Relaxed surfaces of GdGaO3 (Pnma)

Miller indices refer to the conventional cell with roughly a = 5.6 Å, b = 7.7 Å, c = 5.4 Å. A slab's termination, or an adsorbate's site, needn't be the most stable one. Unless it was free, the lattice is the bulk crystal's, which may come from another functional.

A (100) slab (12 Ga, 12 Gd and 36 O atoms), relaxed in r2SCAN with the first 24 atoms held:
60
Lattice="5.3223 0 0 0 7.6139 0 0 0 31.453" pbc="T T F"
O 3.727 0.382 12.685
O 3.727 3.425 12.685
O 1.066 4.189 13.229
O 1.066 7.232 13.229
Gd 5.241 1.903 14.008
O 3.174 5.71 14.184
Ga 2.661 0 14.342
Ga 2.661 3.807 14.342
O 2.148 1.903 14.499
Gd 0.081 5.71 14.676
O 4.256 0.382 15.455
O 4.256 3.425 15.455
O 1.595 4.189 15.998
O 1.595 7.232 15.998
Gd 2.743 1.903 16.777
O 4.809 5.71 16.954
Ga 0 0 17.111
Ga 0 3.807 17.111
O 0.513 1.903 17.269
Gd 2.58 5.71 17.445
O 3.727 0.382 18.224
O 3.727 3.425 18.224
O 1.066 4.189 18.768
O 1.066 7.232 18.768
O 0.93 3.945 7.9
O 0.93 7.476 7.9
Gd 0.128 1.903 8.521
O 3.168 5.71 8.562
O 2.356 1.903 8.853
Ga 2.529 3.925 8.891
Ga 2.529 7.495 8.891
Gd 0.036 5.71 8.996
O 4.211 0.363 9.854
O 4.211 3.443 9.854
O 1.613 4.165 10.552
O 1.613 7.255 10.552
Gd 2.779 1.903 11.199
O 4.792 5.71 11.368
O 0.48 1.903 11.642
Ga 5.299 3.829 11.553
Ga 5.299 7.591 11.553
Gd 2.579 5.71 11.942
Gd 5.24 1.903 19.511
O 3.141 5.71 19.811
Ga 2.638 0.022 19.9
Ga 2.638 3.784 19.9
O 2.131 1.903 20.085
Gd 0.117 5.71 20.254
O 4.275 0.359 20.901
O 4.275 3.448 20.901
O 1.549 4.17 21.599
O 1.549 7.25 21.599
Gd 2.698 1.903 22.457
Ga 5.19 0.118 22.562
Ga 5.19 3.689 22.562
O 5.017 5.71 22.6
O 0.507 1.903 22.891
Gd 2.789 5.71 22.932
O 3.591 0.138 23.553
O 3.591 3.669 23.553

A (121) slab (24 Ga, 24 Gd and 72 O atoms), relaxed in r2SCAN with the first 48 atoms held:
120
Lattice="7.6816 0 0 -0.3063 10.8113 0 0 0 31.229" pbc="T T F"
O 7.532 1.004 12.642
O 4.236 4.318 12.575
O 0.456 6.413 12.639
O 4.31 9.569 12.728
O 7.366 3.793 13.095
O 4.45 1.546 13.182
O 3.538 6.948 13.185
O -0.242 9.044 13.249
O 1.908 10.724 13.725
Gd 5.541 8.144 14.142
Gd 1.813 8.227 14.059
O 2.086 4.78 14.259
Ga 0.153 5.319 14.263
Ga 3.994 5.319 14.263
O 5.902 5.857 14.268
Ga 0 10.724 14.263
Ga 3.841 10.724 14.263
Gd 2.447 2.493 14.385
Gd 6.175 2.41 14.467
O 5.774 10.724 14.802
O 0.548 1.593 15.277
O 4.45 3.689 15.341
O 3.538 9.091 15.345
O 0.622 6.844 15.431
O 3.678 1.068 15.798
O 7.532 4.224 15.888
O 0.456 9.633 15.884
O 3.752 6.319 15.952
O 5.902 7.999 16.427
Gd 1.853 5.419 16.844
Gd 5.807 5.503 16.762
O 6.08 2.055 16.961
Ga 0.306 2.594 16.966
Ga 4.147 2.594 16.966
O 2.214 3.132 16.97
Ga 0.153 8 16.966
Ga 3.994 8 16.966
Gd 6.135 10.58 17.087
Gd 2.181 10.496 17.17
O 2.086 8 17.504
O 0.762 0.964 18.044
O -0.15 6.366 18.047
O 4.236 9.68 17.98
O 4.616 4.12 18.134
O 7.366 9.155 18.501
O 3.844 1.499 18.59
O 4.45 6.908 18.587
O 0.064 3.594 18.655
O 3.772 1.746 7.88
O 7.539 3.569 7.926
O -0.252 8.985 7.908
O 3.936 7.152 7.961
O 1.984 5.171 8.335
Gd 1.95 2.828 8.638
Gd 5.659 2.76 8.755
Ga 3.979 0.173 8.905
O 5.982 0.451 8.906
Ga 0.14 5.15 8.917
Gd 2.033 8.04 8.878
O 1.891 10.304 8.884
Ga -0.153 10.534 8.891
Ga 3.766 5.559 8.957
Gd 5.834 7.88 8.963
O 5.756 5.339 9.194
O 0.215 6.899 9.766
O 0.643 1.427 9.926
O 3.635 3.78 9.894
O 4.171 9.225 9.897
O 3.274 6.564 10.484
O 3.774 0.999 10.62
O 0.443 4.246 10.576
O 7.273 9.648 10.582
O 5.931 2.638 11.017
Gd 1.862 0.052 11.435
Gd 5.819 0.122 11.358
O 5.771 7.482 11.503
Ga -0.008 8.012 11.547
Ga 3.826 8.074 11.526
O 1.891 8.583 11.533
Ga 0.167 2.607 11.561
Ga 4.018 2.656 11.568
Gd 6.138 5.21 11.635
Gd 2.173 5.136 11.807
O 2.093 2.634 12.08
O 2.208 5.279 19.149
Gd 2.127 2.776 19.423
Gd 5.844 2.703 19.595
O 6.211 0.431 19.725
Ga 0.282 5.257 19.661
Ga 4.133 5.306 19.668
O 2.103 10.141 19.695
Ga 0.168 10.65 19.703
Ga 4.002 10.712 19.681
Gd 2.438 7.861 19.794
Gd 6.163 7.791 19.871
O 6.051 5.275 20.212
O 0.526 6.913 20.609
O 4.403 9.076 20.647
O 1.026 1.348 20.745
O 3.857 3.666 20.652
O 0.665 4.133 21.335
O 3.657 6.486 21.303
O -0.177 9.499 21.332
O 4.085 1.014 21.462
O 6.226 2.574 22.035
Gd 6.148 0.033 22.266
Ga 0.534 2.354 22.272
Ga 4.161 2.763 22.312
O 6 7.462 22.322
Ga 0.321 7.74 22.324
Ga 4.147 8.19 22.338
O 2.103 8.42 22.344
Gd 1.961 10.684 22.351
Gd 6.323 5.153 22.474
Gd 2.35 5.084 22.591
O 2.316 2.742 22.893
O 0.364 0.761 23.268
O 4.442 4.343 23.303
O 0.528 6.167 23.349
O 4.246 9.739 23.321
